Relaxed structures: P63/mcm Sc5Si3(0001) on P63/mmc Ti3AlC2(0001)

1 cell of Sc5Si3(0001) on 7 of Ti3AlC2(0001), with [11-20] along [5-4-10]; the film is strained by +2.9% and +2.9% in the plane and −1.2% along its normal. The learned potential PET-MAD placed the film on the substrate, for up to three pairs of terminations. DFT then relaxed up to 6 Å on each side of the interface, with the rest of the substrate held and the rest of the film rigid, and the same atoms of each slab alone.

The interface (14 Al, 28 C, 20 Sc, 12 Si and 42 Ti atoms), relaxed in r2SCAN+rVV10:
116
Lattice="-1.5335 7.9681 0 -6.1339 -5.3121 0 0 0 43.2" pbc="T T F"
Al -4.597 -2.658 7.423
Al -6.13 -0.002 7.423
Al -3.063 -0.002 7.423
Al -7.664 2.655 7.423
Al -4.597 2.655 7.423
Al -1.53 2.655 7.423
Al -3.063 5.311 7.423
Ti -6.135 -3.542 9.662
Ti -4.602 -0.886 9.662
Ti -1.535 -0.886 9.662
Ti -6.135 1.77 9.662
Ti -3.068 1.77 9.662
Ti -4.602 4.426 9.662
Ti -1.535 4.426 9.662
C -6.135 -1.772 10.751
C -3.068 -1.772 10.751
C -4.601 0.884 10.751
C -1.534 0.884 10.751
C -6.135 3.54 10.751
C -3.068 3.54 10.751
C -1.534 6.196 10.751
Ti -4.602 -2.656 12.031
Ti -6.136 0 12.031
Ti -3.069 0 12.031
Ti -0.002 0 12.031
Ti -4.602 2.656 12.031
Ti -1.535 2.656 12.031
Ti -3.069 5.312 12.031
C -6.134 -3.541 13.32
C -4.6 -0.885 13.32
C -1.533 -0.885 13.32
C -6.134 1.771 13.32
C -3.067 1.771 13.32
C -4.6 4.427 13.32
C -1.533 4.427 13.32
Ti -6.134 -1.771 14.398
Ti -3.067 -1.771 14.398
Ti -4.6 0.885 14.398
Ti -1.533 0.885 14.398
Ti -6.134 3.541 14.398
Ti -3.067 3.541 14.398
Ti -1.533 6.198 14.398
Al -4.6 -2.656 16.679
Al -6.134 0 16.679
Al -3.067 0 16.679
Al 0 0 16.679
Al -4.6 2.656 16.679
Al -1.533 2.656 16.679
Al -3.067 5.312 16.679
Ti -6.134 -1.771 18.959
Ti -3.067 -1.771 18.959
Ti -4.6 0.885 18.959
Ti -1.533 0.885 18.959
Ti -6.134 3.541 18.959
Ti -3.067 3.541 18.959
Ti -1.533 6.198 18.959
C -6.135 -3.544 20.03
C -4.594 -0.888 20.031
C -1.534 -0.887 20.032
C -6.128 1.77 20.033
C -3.064 1.767 20.037
C -4.598 4.419 20.03
C -1.531 4.42 20.033
Ti -4.599 -2.66 21.316
Ti -6.121 -0.004 21.305
Ti -3.066 0.013 21.341
Ti -0.006 0.006 21.305
Ti -4.586 2.64 21.343
Ti -1.549 2.644 21.343
Ti -3.072 5.296 21.305
C -1.534 6.192 22.545
C -6.13 -1.783 22.591
C -3.076 -1.776 22.591
C -6.129 3.544 22.592
C -4.586 0.878 22.666
C -1.538 0.895 22.664
C -3.076 3.525 22.664
Ti -1.518 -0.93 23.638
Ti -6.178 1.769 23.641
Ti -1.506 4.452 23.64
Ti -6.121 -3.532 23.687
Ti -4.589 -0.909 23.684
Ti -4.619 4.419 23.687
Ti -3.064 1.762 23.84
Si -2.995 -0.682 25.825
Si -5.24 2.934 25.824
Si -0.968 3.06 25.839
Sc -0.35 0.093 26.221
Sc -5.862 0.243 26.223
Sc -2.977 4.961 26.216
Sc -4.597 -2.662 27.09
Sc -3.064 1.776 27.244
Sc -1.926 -1.102 28.824
Si -4.672 -0.152 28.773
Si -0.603 1.355 28.764
Sc -6.14 2.212 28.819
Si -3.943 4.12 28.768
Sc -1.146 4.207 28.818
Sc -4.603 -2.658 30.14
Sc -3.065 1.779 30.179
Si -2.975 -0.739 31.637
Sc -5.769 0.23 31.601
Sc -0.376 0.203 31.598
Si -5.282 2.948 31.636
Si -0.935 3.104 31.636
Sc -3.053 4.881 31.599
Sc -4.596 -2.658 33.063
Sc -3.063 1.771 33.062
Sc -1.908 -1.109 34.305
Sc -6.139 2.208 34.308
Sc -1.151 4.214 34.309
Si -4.61 -0.175 34.58
Si -0.611 1.402 34.579
Si -3.976 4.08 34.581
Sc -4.609 -2.659 35.859
Sc -3.067 1.772 35.858

The strained slab of P63/mcm Sc5Si3(0001) alone (20 Sc and 12 Si atoms), relaxed in r2SCAN+rVV10:
32
Lattice="-1.5335 7.9681 0 -6.1339 -5.3121 0 0 0 23.04" pbc="T T F"
Si -2.906 -0.774 6.613
Sc -5.691 0.19 6.61
Sc -0.406 0.29 6.616
Si -5.36 2.882 6.589
Si -0.962 3.182 6.591
Sc -3.133 4.812 6.616
Sc -4.611 -2.669 7.688
Sc -3.076 1.769 7.688
Sc -1.894 -1.125 9.32
Si -4.66 -0.167 9.297
Si -0.613 1.356 9.312
Sc -6.168 2.184 9.308
Si -3.955 4.102 9.313
Sc -1.165 4.232 9.309
Sc -4.611 -2.664 10.726
Sc -3.075 1.765 10.725
Sc -5.775 0.22 12.146
Sc -0.382 0.194 12.143
Sc -3.059 4.871 12.144
Si -2.981 -0.748 12.182
Si -5.287 2.938 12.181
Si -0.941 3.095 12.181
Sc -4.602 -2.667 13.608
Sc -3.068 1.762 13.608
Sc -1.914 -1.119 14.851
Sc -6.145 2.199 14.853
Sc -1.157 4.204 14.854
Si -4.616 -0.185 15.125
Si -0.616 1.392 15.124
Si -3.981 4.07 15.126
Sc -4.615 -2.668 16.405
Sc -3.073 1.763 16.404

The interface (14 Al, 28 C, 20 Sc, 12 Si and 42 Ti atoms), relaxed in r2SCAN+rVV10:
116
Lattice="-1.5335 7.9681 0 -6.1339 -5.3121 0 0 0 43.2" pbc="T T F"
Al -4.597 -2.658 7.284
Al -6.13 -0.002 7.284
Al -3.063 -0.002 7.284
Al -7.664 2.655 7.284
Al -4.597 2.655 7.284
Al -1.53 2.655 7.284
Al -3.063 5.311 7.284
Ti -6.135 -3.542 9.524
Ti -4.602 -0.886 9.524
Ti -1.535 -0.886 9.524
Ti -6.135 1.77 9.524
Ti -3.068 1.77 9.524
Ti -4.602 4.426 9.524
Ti -1.535 4.426 9.524
C -6.135 -1.772 10.612
C -3.068 -1.772 10.612
C -4.601 0.884 10.612
C -1.534 0.884 10.612
C -6.135 3.54 10.612
C -3.068 3.54 10.612
C -1.534 6.196 10.612
Ti -4.602 -2.656 11.892
Ti -6.136 0 11.892
Ti -3.069 0 11.892
Ti -0.002 0 11.892
Ti -4.602 2.656 11.892
Ti -1.535 2.656 11.892
Ti -3.069 5.312 11.892
C -6.134 -3.541 13.181
C -4.6 -0.885 13.181
C -1.533 -0.885 13.181
C -6.134 1.771 13.181
C -3.067 1.771 13.181
C -4.6 4.427 13.181
C -1.533 4.427 13.181
Ti -6.134 -1.771 14.259
Ti -3.067 -1.771 14.259
Ti -4.6 0.885 14.259
Ti -1.533 0.885 14.259
Ti -6.134 3.541 14.259
Ti -3.067 3.541 14.259
Ti -1.533 6.198 14.259
Al -4.6 -2.656 16.54
Al -6.134 0 16.54
Al -3.067 0 16.54
Al 0 0 16.54
Al -4.6 2.656 16.54
Al -1.533 2.656 16.54
Al -3.067 5.312 16.54
Ti -6.134 -1.771 18.82
Ti -3.067 -1.771 18.82
Ti -4.6 0.885 18.82
Ti -1.533 0.885 18.82
Ti -6.134 3.541 18.82
Ti -3.067 3.541 18.82
Ti -1.533 6.198 18.82
C -6.132 -3.547 19.892
C -4.598 -0.886 19.889
C -1.526 -0.889 19.897
C -6.133 1.765 19.899
C -3.064 1.767 19.894
C -4.597 4.422 19.892
C -1.532 4.428 19.899
Ti -6.129 -5.308 21.18
Ti -4.598 -2.661 21.179
Ti -6.127 -0.01 21.174
Ti -3.078 0.009 21.18
Ti -1.534 2.636 21.179
Ti -4.581 2.657 21.181
Ti -3.072 5.306 21.177
C -6.131 -1.799 22.457
C -3.089 -1.763 22.457
C -4.56 0.874 22.478
C -1.546 0.918 22.472
C -6.112 3.55 22.462
C -3.091 3.514 22.47
C -1.532 6.195 22.563
Ti -1.612 -0.812 23.469
Ti -6.028 1.788 23.471
Ti -1.559 4.318 23.47
Ti -6.094 -3.587 23.564
Ti -4.66 -0.913 23.558
Ti -4.583 4.476 23.56
Ti -3.059 1.774 23.682
Sc -1.554 6.196 25.239
Si -5.126 0.495 25.909
Si -0.983 0.63 25.906
Si -3.159 4.14 25.899
Sc -6.511 -2.004 26.245
Sc -3.108 -1.397 26.246
Sc -5.796 3.34 26.241
Sc -3.095 1.747 27.465
Sc -1.577 6.176 27.691
Sc -6.13 -3.988 29.02
Sc -5.006 -0.71 29.014
Si -2.254 -0.585 29.01
Si -5.534 2.19 28.997
Si -1.476 3.637 29.011
Sc -4.258 4.634 29.021
Sc -3.093 1.748 30.442
Sc -1.558 6.173 30.443
Sc -6.534 -2.021 31.841
Sc -3.101 -1.353 31.842
Sc -5.775 3.313 31.844
Si -5.248 0.408 31.858
Si -0.852 0.55 31.855
Si -3.174 4.286 31.859
Sc -3.089 1.746 33.222
Sc -1.561 6.173 33.468
Sc -6.162 -4.045 34.509
Sc -5.042 -0.663 34.507
Sc -4.207 4.642 34.515
Si -2.322 -0.544 34.713
Si -5.458 2.226 34.705
Si -1.49 3.559 34.713
Sc -3.092 1.753 36.004

The strained slab of P63/mcm Sc5Si3(0001) alone (20 Sc and 12 Si atoms), relaxed in r2SCAN+rVV10:
32
Lattice="-1.5335 7.9681 0 -6.1339 -5.3121 0 0 0 25.6" pbc="T T F"
Sc -1.526 6.19 7.198
Si -5.285 0.395 8.498
Si -0.763 0.515 8.498
Si -3.136 4.38 8.48
Sc -6.574 -2.005 8.718
Sc -3.03 -1.278 8.705
Sc -5.708 3.254 8.707
Sc -3.064 1.759 9.783
Sc -1.526 6.186 10.008
Sc -6.105 -3.991 11.387
Sc -4.975 -0.697 11.388
Si -2.216 -0.571 11.368
Si -5.503 2.194 11.366
Si -1.451 3.649 11.372
Sc -4.225 4.65 11.385
Sc -3.061 1.758 12.807
Sc -1.527 6.184 12.807
Sc -6.503 -2.01 14.206
Sc -3.07 -1.342 14.206
Si -5.217 0.419 14.222
Si -0.821 0.56 14.22
Sc -5.743 3.323 14.209
Si -3.143 4.297 14.224
Sc -3.058 1.757 15.587
Sc -1.53 6.184 15.832
Sc -6.131 -4.034 16.873
Sc -5.011 -0.653 16.871
Sc -4.176 4.653 16.879
Si -2.291 -0.534 17.078
Si -5.427 2.236 17.069
Si -1.459 3.569 17.077
Sc -3.06 1.764 18.368

The interface (14 Al, 28 C, 20 Sc, 12 Si and 42 Ti atoms), relaxed in r2SCAN+rVV10:
116
Lattice="-1.5335 7.9681 0 -6.1339 -5.3121 0 0 0 40.32" pbc="T T F"
Ti -6.135 -1.77 6.541
Ti -3.068 -1.77 6.541
Ti -4.602 0.886 6.541
Ti -1.535 0.886 6.541
Ti -6.135 3.542 6.541
Ti -3.068 3.542 6.541
Ti -1.535 6.199 6.541
C -6.134 -3.541 7.58
C -4.6 -0.885 7.58
C -1.534 -0.885 7.58
C -6.134 1.771 7.58
C -3.067 1.771 7.58
C -4.6 4.427 7.58
C -1.534 4.427 7.58
Ti -4.602 -2.655 8.899
Ti -6.136 0.001 8.899
Ti -3.069 0.001 8.899
Ti -0.002 0.001 8.899
Ti -4.602 2.657 8.899
Ti -1.535 2.657 8.899
Ti -3.069 5.314 8.899
C -6.133 -1.77 10.176
C -3.066 -1.771 10.176
C -4.599 0.886 10.176
C -1.532 0.886 10.176
C -6.133 3.542 10.176
C -3.066 3.542 10.176
C -1.532 6.198 10.176
Ti -6.134 -3.541 11.249
Ti -4.6 -0.885 11.249
Ti -1.533 -0.885 11.249
Ti -6.134 1.771 11.249
Ti -3.067 1.771 11.249
Ti -4.6 4.427 11.249
Ti -1.533 4.427 11.249
Al -4.6 -2.656 13.529
Al -6.134 0 13.529
Al -3.067 0 13.529
Al 0 0 13.529
Al -4.6 2.656 13.529
Al -1.533 2.656 13.529
Al -3.067 5.312 13.529
Ti -6.134 -3.541 15.81
Ti -4.6 -0.885 15.81
Ti -1.533 -0.885 15.81
Ti -6.134 1.771 15.81
Ti -3.067 1.771 15.81
Ti -4.6 4.427 15.81
Ti -1.533 4.427 15.81
C -6.134 -1.771 16.888
C -3.067 -1.771 16.888
C -4.6 0.885 16.888
C -1.533 0.885 16.888
C -6.134 3.541 16.888
C -3.067 3.541 16.888
C -1.533 6.198 16.888
Ti -4.598 -2.656 18.144
Ti -6.137 0.013 18.179
Ti -3.054 0.001 18.174
Ti -0.009 -0.009 18.178
Ti -4.606 2.65 18.172
Ti -1.535 2.668 18.174
Ti -3.054 5.307 18.18
C -6.158 -3.528 19.44
C -4.577 -0.867 19.437
C -4.595 4.399 19.441
C -1.521 -0.896 19.483
C -6.151 1.763 19.49
C -3.062 1.772 19.489
C -1.532 4.443 19.488
Ti -6.073 -1.759 20.487
Ti -3.092 -1.818 20.484
Ti -4.583 0.902 20.55
Ti -6.168 3.586 20.481
Ti -1.544 0.904 20.556
Ti -3.067 3.52 20.564
Ti -1.545 6.199 20.609
Al -2.373 -0.658 22.716
Al -5.355 2.484 22.7
Al -1.252 3.485 22.724
Al -4.536 -2.681 22.84
Al -5.101 -0.23 23.047
Al -0.24 0.933 23.063
Al -3.644 4.613 23.085
Sc -3.015 1.754 23.96
Sc -1.42 6.202 24.009
Sc -6.379 -2.024 25.475
Sc -3.037 -1.4 25.473
Sc -5.683 3.387 25.464
Si -5.171 0.545 25.575
Si -0.868 0.479 25.561
Si -2.956 4.255 25.57
Sc -2.996 1.753 26.893
Sc -1.459 6.193 26.921
Sc -6.031 -3.965 28.331
Sc -4.909 -0.729 28.327
Si -2.121 -0.577 28.3
Si -5.453 2.165 28.296
Si -1.394 3.678 28.285
Sc -4.19 4.648 28.332
Sc -2.998 1.759 29.777
Sc -1.464 6.184 29.776
Sc -6.446 -2.004 31.168
Sc -2.997 -1.339 31.17
Si -5.127 0.429 31.188
Si -0.78 0.579 31.183
Sc -5.681 3.314 31.168
Si -3.084 4.268 31.188
Sc -2.997 1.754 32.788
Sc -1.466 6.186 32.788
Sc -6.143 -4.063 33.869
Si -2.241 -0.689 33.877
Sc -4.936 -0.569 33.874
Si -5.49 2.323 33.871
Si -1.26 3.635 33.873
Sc -4.042 4.598 33.879

The strained slab of P63/mcm Sc5Si3(0001) alone (20 Sc and 12 Si atoms), relaxed in r2SCAN+rVV10:
32
Lattice="-1.5335 7.9681 0 -6.1339 -5.3121 0 0 0 23.04" pbc="T T F"
Sc -3.023 1.739 6.589
Sc -1.48 6.194 6.589
Si -5.144 0.446 7.838
Si -0.813 0.554 7.838
Si -3.076 4.252 7.837
Sc -6.514 -1.994 8.19
Sc -2.958 -1.314 8.169
Sc -5.674 3.241 8.169
Sc -3.006 1.747 9.393
Sc -1.472 6.176 9.392
Si -2.149 -0.607 10.846
Si -5.476 2.183 10.846
Sc -6.06 -3.992 10.881
Sc -4.922 -0.706 10.882
Si -1.386 3.666 10.856
Sc -4.18 4.634 10.867
Sc -3.014 1.751 12.299
Sc -1.48 6.176 12.299
Sc -6.462 -2.012 13.691
Sc -3.013 -1.348 13.693
Si -5.143 0.421 13.711
Si -0.796 0.57 13.706
Sc -5.697 3.306 13.691
Si -3.1 4.26 13.711
Sc -3.013 1.746 15.311
Sc -1.482 6.177 15.311
Sc -6.159 -4.071 16.392
Si -2.258 -0.697 16.4
Sc -4.952 -0.577 16.397
Si -5.506 2.315 16.395
Si -1.276 3.627 16.396
Sc -4.058 4.589 16.402
